Relaxed structures: P63/mmc MoTe2(0001) on Pbam Pb3O4(110)

4 cells of MoTe2(0001) on 1 of Pb3O4(110), with [11-20] along [001]; the film is strained by −2.3% and −3.0% in the plane and +2.3% along its normal. The learned potential PET-MAD placed the film on the substrate, for up to three pairs of terminations. DFT then relaxed up to 6 Å on each side of the interface, with the rest of the substrate held and the rest of the film rigid, and the same atoms of each slab alone.

The interface (16 Mo, 32 O, 24 Pb and 32 Te atoms), relaxed in r2SCAN+rVV10:
104
Lattice="3.439 0 0 0 12.0012 0 0 0 64" pbc="T T F"
O 3.436 10.559 7.519
Pb 1.721 3.037 7.655
Pb 1.718 9.082 7.736
O 1.721 5.42 8.013
O 1.72 1.005 8.984
O 0.003 3.388 9.112
Pb 3.438 11.629 9.344
Pb 0.001 5.602 9.352
O 0 7.763 9.624
O 1.717 10.24 9.77
O 1.72 5.706 10.804
Pb 1.72 2.165 11.133
Pb 1.719 8.104 11.179
O 0.001 0.591 11.279
O 0 6.723 13.078
Pb 1.72 11.207 13.196
Pb 1.72 5.146 13.283
O 1.72 1.618 13.577
O 1.72 9.086 14.588
O 0 11.577 14.742
Pb 0 1.723 14.995
Pb 0 7.724 14.995
O 0 3.872 15.248
O 1.72 6.362 15.402
O 1.72 1.829 16.413
Pb 1.72 10.302 16.707
Pb 1.72 4.242 16.794
O 0 8.726 16.912
O 0 2.861 18.685
Pb 1.72 7.345 18.803
Pb 1.72 1.284 18.89
O 1.72 9.757 19.184
O 1.72 5.224 20.195
O 0 7.715 20.349
Pb 0 3.862 20.602
Pb 0 9.863 20.602
O 0 0.009 20.854
O 1.72 2.5 21.008
O 1.72 9.968 22.019
Pb 1.72 6.44 22.313
Pb 1.72 0.38 22.4
O 0 4.864 22.519
O 0.008 10.989 24.306
Pb 1.726 3.493 24.383
Pb 1.728 9.422 24.461
O 1.725 5.858 24.783
O 1.729 1.337 25.796
O 0.006 3.806 25.949
Pb 0.006 5.959 26.235
Pb 0.009 11.962 26.235
O 0.008 8.162 26.442
O 1.728 10.587 26.599
O 1.726 6.132 27.581
Pb 1.732 2.519 27.814
Pb 1.728 8.532 27.896
O 0.012 1.022 28.064
Te 1.765 0.866 31.206
Te 0.045 3.863 31.209
Te 1.767 6.851 31.22
Te 0.045 9.876 31.215
Mo 0.046 1.867 33.038
Mo 1.765 4.86 33.042
Mo 0.047 7.87 33.037
Mo 1.765 10.874 33.04
Te 1.765 0.866 34.869
Te 0.046 3.861 34.872
Te 1.767 6.864 34.866
Te 0.046 9.867 34.868
Te 0.049 1.873 38.393
Te 1.768 4.873 38.393
Te 0.049 7.873 38.393
Te 1.768 10.874 38.393
Mo 1.769 0.869 40.223
Mo 0.049 3.869 40.223
Mo 1.769 6.87 40.223
Mo 0.049 9.87 40.223
Te 0.048 1.873 42.055
Te 1.767 4.874 42.055
Te 0.048 7.874 42.055
Te 1.767 10.874 42.055
Te 1.765 0.869 45.674
Te 0.045 3.869 45.674
Te 1.765 6.869 45.674
Te 0.045 9.87 45.674
Mo 0.046 1.873 47.504
Mo 1.765 4.873 47.504
Mo 0.046 7.873 47.504
Mo 1.765 10.874 47.504
Te 1.767 0.869 49.334
Te 0.047 3.869 49.334
Te 1.767 6.87 49.334
Te 0.047 9.87 49.334
Te 0.054 1.875 52.857
Te 1.774 4.875 52.857
Te 0.054 7.876 52.857
Te 1.774 10.876 52.857
Mo 1.773 0.872 54.688
Mo 0.053 3.873 54.688
Mo 1.773 6.873 54.688
Mo 0.053 9.873 54.688
Te 0.055 1.876 56.513
Te 1.774 4.876 56.513
Te 0.055 7.877 56.513
Te 1.774 10.877 56.513

The strained slab of P63/mmc MoTe2(0001) alone (16 Mo and 32 Te atoms), relaxed in r2SCAN+rVV10:
48
Lattice="3.439 0 0 0 12.0012 0 0 0 38.4" pbc="T T F"
Te 1.791 0.876 6.553
Te 0.07 3.877 6.553
Te 1.79 6.877 6.554
Te 0.071 9.877 6.553
Mo 0.067 1.88 8.377
Mo 1.787 4.88 8.377
Mo 0.067 7.881 8.377
Mo 1.788 10.881 8.377
Te 1.787 0.875 10.207
Te 0.068 3.875 10.207
Te 1.787 6.875 10.207
Te 0.069 9.876 10.207
Te 0.076 1.89 13.727
Te 1.795 4.891 13.727
Te 0.076 7.891 13.727
Te 1.795 10.891 13.727
Mo 1.796 0.887 15.557
Mo 0.076 3.887 15.557
Mo 1.796 6.887 15.557
Mo 0.076 9.887 15.557
Te 0.075 1.891 17.39
Te 1.794 4.891 17.39
Te 0.075 7.891 17.39
Te 1.794 10.892 17.39
Te 1.792 0.886 21.008
Te 0.072 3.887 21.008
Te 1.792 6.887 21.008
Te 0.072 9.887 21.008
Mo 0.073 1.891 22.838
Mo 1.792 4.891 22.838
Mo 0.073 7.891 22.838
Mo 1.792 10.891 22.838
Te 1.794 0.887 24.668
Te 0.074 3.887 24.668
Te 1.794 6.887 24.668
Te 0.074 9.888 24.668
Te 0.081 1.893 28.191
Te 1.801 4.893 28.191
Te 0.081 7.893 28.191
Te 1.801 10.894 28.191
Mo 1.8 0.89 30.022
Mo 0.08 3.89 30.022
Mo 1.8 6.891 30.022
Mo 0.08 9.891 30.022
Te 0.082 1.893 31.847
Te 1.801 4.894 31.847
Te 0.082 7.894 31.847
Te 1.801 10.894 31.847
